Relaxed structures: F-43m GaN(110) on P212121 As2O5(110)

6 cells of GaN(110) on 1 of As2O5(110), with [001] along [001]; the film is strained by +1.3% and −3.8% in the plane and +1.5% along its normal. The learned potential PET-MAD placed the film on the substrate, for up to three pairs of terminations. DFT then relaxed up to 6 Å on each side of the interface, with the rest of the substrate held and the rest of the film rigid, and the same atoms of each slab alone.

The interface (40 As, 72 Ga, 72 N and 100 O atoms), relaxed in r2SCAN+rVV10:
284
Lattice="8.6553 0 0 0 9.6615 0 0 0 53.76" pbc="T T F"
As 5.036 3.081 7.168
O 1.196 4.069 7.312
O 4.507 1.383 7.375
O 7.207 9.411 7.481
O 2.135 1.745 8.3
O 6.441 3.094 8.316
O 3.885 3.868 8.28
As 2.17 3.488 8.443
O 4.544 8.844 8.531
As 3.487 0.626 8.611
O 8.653 6.266 8.589
As 6.3 8.982 8.723
O 2.115 9.108 8.731
O 1.431 6.362 8.753
O 6.475 7.383 9.345
As 1.763 7.788 9.741
As 6.746 3.481 9.938
O 6.409 0.541 9.978
O 8.386 3.092 10.111
O 2.136 3.971 10.1
O 3.823 1.274 10.154
O 6.554 5.153 10.196
As 7.812 6.526 10.222
O 0.229 8.081 10.36
O 2.94 7.308 10.832
O 5.68 2.781 11.039
O 0.339 5.546 11.184
As 5.226 0.954 11.268
As 0.853 3.83 11.388
O 4.783 8.908 11.536
O 1.448 2.067 11.567
O 7.184 7.245 11.751
O 2.22 9.387 12.236
O 6.625 0.803 12.423
As 3.496 8.088 12.472
O 4.158 1.675 12.584
O 2.16 4.392 12.575
O 4.533 6.585 12.565
As 2.479 1.358 12.686
O 8.298 3.446 12.683
As 6.199 6.658 12.952
O 2.111 7.181 13.337
O 6.438 5.05 13.384
As 1.872 5.573 13.769
As 6.784 1.234 14.037
O 3.959 8.81 14.027
O 0.206 5.641 14.146
O 6.478 7.888 14.104
O 8.449 0.879 14.184
O 2.217 1.84 14.271
As 7.803 4.154 14.257
O 6.505 2.867 14.452
O 2.88 5.011 15.001
O 5.776 0.5 15.176
O 0.368 3.299 15.269
As 5.18 8.419 15.292
As 0.852 1.588 15.496
O 4.696 6.708 15.519
O 1.448 9.507 15.612
O 7.207 4.996 15.787
O 2.177 7.14 16.336
As 3.476 5.853 16.53
O 6.545 8.167 16.517
O 4.534 4.366 16.641
O 4.122 9.128 16.604
O 2.151 2.118 16.684
O 8.287 1.197 16.761
As 2.456 8.773 16.75
As 6.199 4.434 17.019
O 2.111 4.957 17.404
O 6.438 2.826 17.451
As 1.872 3.349 17.835
O 3.959 6.586 18.093
As 6.784 8.671 18.104
O 0.206 3.418 18.213
O 6.478 5.665 18.171
As 7.803 1.93 18.324
O 8.449 8.316 18.251
O 2.217 9.277 18.337
O 6.505 0.643 18.519
O 2.88 2.787 19.068
O 5.776 7.938 19.243
O 0.368 1.075 19.336
As 5.18 6.195 19.359
O 4.696 4.484 19.585
As 0.852 9.026 19.563
O 1.448 7.283 19.679
O 7.207 2.773 19.854
O 2.177 4.916 20.403
As 3.476 3.629 20.597
O 6.545 5.943 20.584
O 4.534 2.142 20.708
O 4.122 6.904 20.671
As 2.456 6.55 20.817
O 8.287 8.635 20.828
O 2.151 9.556 20.751
As 6.199 2.21 21.086
O 6.438 0.602 21.518
O 2.111 2.734 21.471
As 1.869 1.12 21.912
O 4.021 4.373 22.119
As 6.827 6.442 22.149
O 6.542 3.412 22.229
O 0.201 1.173 22.348
O 8.488 6.132 22.329
O 2.233 7.16 22.37
As 7.762 9.366 22.405
O 6.488 8.057 22.556
O 2.89 0.539 23.122
O 5.957 5.63 23.324
As 5.237 3.93 23.385
O 0.317 8.515 23.417
O 4.694 2.239 23.561
O 1.543 5.162 23.649
As 0.919 6.849 23.615
O 7.054 0.464 24.053
O 2.199 2.759 24.188
As 3.453 1.486 24.632
O 4.21 4.726 24.592
O 6.542 3.537 24.683
As 2.556 4.329 24.713
O 2.112 7.512 24.845
O 4.438 9.629 24.949
O 8.428 6.303 25.042
As 6.099 9.509 25.323
O 6.229 7.771 25.442
O 1.98 0.714 25.492
As 1.623 8.791 25.888
O 3.928 2.359 26.047
O 8.572 8.767 25.99
As 6.95 3.93 26.236
O 8.616 3.665 26.262
O 2.368 4.738 26.272
As 7.66 7.216 26.296
O 6.676 5.531 26.818
O 6.356 0.371 26.887
O 2.119 8.447 27.412
O 6.195 3.01 27.461
As 1.135 4.046 27.684
Ga 4.125 2.59 27.852
O 1.316 5.781 28.002
N 7.632 7.464 28.059
Ga 7.226 9.261 28.567
N 8.391 1.021 28.84
Ga 7.276 5.784 28.841
Ga 3.024 5.862 28.806
Ga 3.203 9.034 28.795
N 4.052 1.03 28.877
N 3.97 4.192 28.87
N 4.091 7.387 28.924
Ga 7.366 2.554 28.975
N 8.329 4.193 28.995
Ga 0.882 1.006 30.337
N 6.27 9.057 30.338
Ga 5.135 1.005 30.428
Ga 5.096 4.194 30.414
N 6.247 5.808 30.445
Ga 5.189 7.438 30.415
N 1.97 9.057 30.402
N 6.205 2.611 30.498
N 1.861 2.616 30.596
Ga 0.877 4.231 30.552
N 1.978 5.81 30.567
Ga 1.079 7.436 30.651
N 8.453 1 32.043
N 8.42 7.443 32.028
Ga 7.346 9.08 31.971
N 4.119 0.991 32.088
Ga 3.034 2.6 32.07
Ga 7.346 2.595 32.068
N 4.125 4.211 32.102
N 8.411 4.218 32.125
Ga 3.087 5.826 32.133
Ga 7.335 5.814 32.054
N 4.138 7.454 32.092
Ga 3.051 9.062 32.068
Ga 0.861 1 33.658
Ga 5.208 0.989 33.68
N 1.953 2.604 33.7
N 6.283 2.599 33.692
Ga 0.875 4.212 33.694
Ga 5.214 4.212 33.686
N 1.944 5.834 33.702
N 6.285 5.835 33.683
Ga 0.861 7.441 33.685
Ga 5.216 7.454 33.683
N 1.945 9.044 33.672
N 6.311 9.053 33.65
N 4.12 0.996 35.29
N 8.448 0.996 35.29
Ga 3.038 2.606 35.29
Ga 7.366 2.606 35.29
N 4.12 4.216 35.29
N 8.448 4.216 35.29
Ga 3.038 5.827 35.29
Ga 7.366 5.827 35.29
N 4.12 7.437 35.29
N 8.448 7.437 35.29
Ga 3.038 9.047 35.29
Ga 7.366 9.047 35.29
Ga 0.875 0.996 36.903
Ga 5.202 0.996 36.903
N 1.957 2.606 36.903
N 6.284 2.606 36.903
Ga 0.875 4.216 36.903
Ga 5.202 4.216 36.903
N 1.957 5.827 36.903
N 6.284 5.827 36.903
Ga 0.875 7.437 36.903
Ga 5.202 7.437 36.903
N 1.957 9.047 36.903
N 6.284 9.047 36.903
N 4.12 0.996 38.517
N 8.448 0.996 38.517
Ga 3.038 2.606 38.517
Ga 7.366 2.606 38.517
N 4.12 4.216 38.517
N 8.448 4.216 38.517
Ga 3.038 5.827 38.517
Ga 7.366 5.827 38.517
N 4.12 7.437 38.517
N 8.448 7.437 38.517
Ga 3.038 9.047 38.517
Ga 7.366 9.047 38.517
Ga 0.875 0.996 40.13
Ga 5.202 0.996 40.13
N 1.957 2.606 40.13
N 6.284 2.606 40.13
Ga 0.875 4.216 40.13
Ga 5.202 4.216 40.13
N 1.957 5.827 40.13
N 6.284 5.827 40.13
Ga 0.875 7.437 40.13
Ga 5.202 7.437 40.13
N 1.957 9.047 40.13
N 6.284 9.047 40.13
N 4.12 0.996 41.744
N 8.448 0.996 41.744
Ga 3.038 2.606 41.744
Ga 7.366 2.606 41.744
N 4.12 4.216 41.744
N 8.448 4.216 41.744
Ga 3.038 5.827 41.744
Ga 7.366 5.827 41.744
N 4.12 7.437 41.744
N 8.448 7.437 41.744
Ga 3.038 9.047 41.744
Ga 7.366 9.047 41.744
Ga 0.883 0.996 43.335
Ga 5.211 0.996 43.335
Ga 0.883 4.217 43.335
Ga 5.211 4.217 43.335
Ga 0.883 7.437 43.335
Ga 5.211 7.437 43.335
N 1.965 2.606 43.358
N 6.293 2.606 43.358
N 1.965 5.827 43.358
N 6.293 5.827 43.358
N 1.965 9.047 43.358
N 6.293 9.047 43.358
N 4.113 0.996 44.963
N 8.441 0.996 44.963
Ga 3.052 2.606 45
Ga 7.38 2.606 45
N 4.113 4.216 44.963
N 8.441 4.216 44.963
Ga 3.052 5.827 45
Ga 7.38 5.827 45
N 4.113 7.437 44.963
N 8.441 7.437 44.963
Ga 3.052 9.047 45
Ga 7.38 9.047 45
Ga 1.088 0.995 46.379
Ga 5.416 0.995 46.379
Ga 1.088 4.216 46.379
Ga 5.416 4.216 46.379
Ga 1.088 7.436 46.379
Ga 5.416 7.436 46.379
N 1.954 2.605 46.6
N 6.282 2.605 46.6
N 1.954 5.826 46.6
N 6.282 5.826 46.6
N 1.954 9.046 46.6
N 6.282 9.046 46.6

The strained slab of F-43m GaN(110) alone (72 Ga and 72 N atoms), relaxed in r2SCAN+rVV10:
144
Lattice="8.6553 0 0 0 9.6615 0 0 0 32" pbc="T T F"
N 4.115 0.989 7.108
N 8.443 0.989 7.108
N 4.115 4.209 7.108
N 8.443 4.209 7.108
N 4.115 7.43 7.108
N 8.443 7.43 7.108
Ga 3.243 2.599 7.325
Ga 7.571 2.599 7.325
Ga 3.243 5.82 7.325
Ga 7.571 5.82 7.325
Ga 3.243 9.04 7.325
Ga 7.571 9.04 7.325
Ga 0.879 0.989 8.712
Ga 5.207 0.989 8.712
N 1.94 2.599 8.746
N 6.268 2.6 8.746
Ga 0.879 4.21 8.712
Ga 5.207 4.21 8.712
N 1.94 5.82 8.747
N 6.268 5.82 8.747
Ga 0.879 7.43 8.712
Ga 5.207 7.43 8.712
N 1.94 9.041 8.746
N 6.268 9.04 8.746
N 4.119 0.989 10.357
N 8.447 0.989 10.357
Ga 3.037 2.599 10.374
Ga 7.365 2.599 10.374
N 4.119 4.21 10.357
N 8.447 4.21 10.357
Ga 3.037 5.82 10.374
Ga 7.364 5.82 10.374
N 4.119 7.43 10.357
N 8.447 7.43 10.357
Ga 3.037 9.041 10.374
Ga 7.364 9.04 10.374
Ga 0.867 0.989 11.966
Ga 5.194 0.989 11.966
N 1.948 2.6 11.971
N 6.276 2.599 11.971
Ga 0.867 4.21 11.966
Ga 5.194 4.21 11.966
N 1.948 5.82 11.971
N 6.275 5.82 11.971
Ga 0.867 7.43 11.966
Ga 5.194 7.43 11.966
N 1.948 9.04 11.971
N 6.275 9.041 11.971
N 4.114 0.989 13.577
N 8.442 0.989 13.577
Ga 3.032 2.6 13.577
Ga 7.36 2.6 13.577
N 4.114 4.21 13.577
N 8.442 4.21 13.577
Ga 3.032 5.82 13.577
Ga 7.36 5.82 13.577
N 4.114 7.43 13.577
N 8.442 7.43 13.577
Ga 3.032 9.041 13.577
Ga 7.36 9.041 13.577
Ga 0.869 0.989 15.19
Ga 5.196 0.989 15.19
N 1.95 2.6 15.19
N 6.278 2.6 15.19
Ga 0.869 4.21 15.19
Ga 5.196 4.21 15.19
N 1.95 5.82 15.19
N 6.278 5.82 15.19
Ga 0.869 7.43 15.19
Ga 5.196 7.43 15.19
N 1.95 9.041 15.19
N 6.278 9.041 15.19
N 4.114 0.989 16.804
N 8.442 0.989 16.804
Ga 3.032 2.6 16.804
Ga 7.36 2.6 16.804
N 4.114 4.21 16.804
N 8.442 4.21 16.804
Ga 3.032 5.82 16.804
Ga 7.36 5.82 16.804
N 4.114 7.43 16.804
N 8.442 7.43 16.804
Ga 3.032 9.041 16.804
Ga 7.36 9.041 16.804
Ga 0.869 0.989 18.417
Ga 5.196 0.989 18.417
N 1.95 2.6 18.417
N 6.278 2.6 18.417
Ga 0.869 4.21 18.417
Ga 5.196 4.21 18.417
N 1.95 5.82 18.417
N 6.278 5.82 18.417
Ga 0.869 7.43 18.417
Ga 5.196 7.43 18.417
N 1.95 9.041 18.417
N 6.278 9.041 18.417
N 4.114 0.989 20.031
N 8.442 0.989 20.031
Ga 3.032 2.6 20.031
Ga 7.36 2.6 20.031
N 4.114 4.21 20.031
N 8.442 4.21 20.031
Ga 3.032 5.82 20.031
Ga 7.36 5.82 20.031
N 4.114 7.43 20.031
N 8.442 7.43 20.031
Ga 3.032 9.041 20.031
Ga 7.36 9.041 20.031
Ga 0.877 0.989 21.622
Ga 5.205 0.989 21.622
N 1.959 2.599 21.646
N 6.287 2.599 21.646
Ga 0.877 4.21 21.622
Ga 5.205 4.21 21.622
N 1.959 5.82 21.646
N 6.287 5.82 21.646
Ga 0.877 7.43 21.622
Ga 5.205 7.43 21.622
N 1.959 9.04 21.646
N 6.287 9.04 21.646
N 4.107 0.989 23.25
N 8.435 0.989 23.25
Ga 3.046 2.6 23.288
Ga 7.373 2.6 23.288
N 4.107 4.21 23.25
N 8.435 4.21 23.25
Ga 3.046 5.82 23.288
Ga 7.373 5.82 23.288
N 4.107 7.43 23.25
N 8.435 7.43 23.25
Ga 3.046 9.041 23.288
Ga 7.373 9.041 23.288
Ga 1.082 0.988 24.666
Ga 5.41 0.988 24.666
Ga 1.082 4.209 24.666
Ga 5.41 4.209 24.666
Ga 1.082 7.429 24.666
Ga 5.41 7.429 24.666
N 1.948 2.599 24.887
N 6.276 2.599 24.887
N 1.948 5.819 24.887
N 6.276 5.819 24.887
N 1.948 9.04 24.887
N 6.276 9.04 24.887
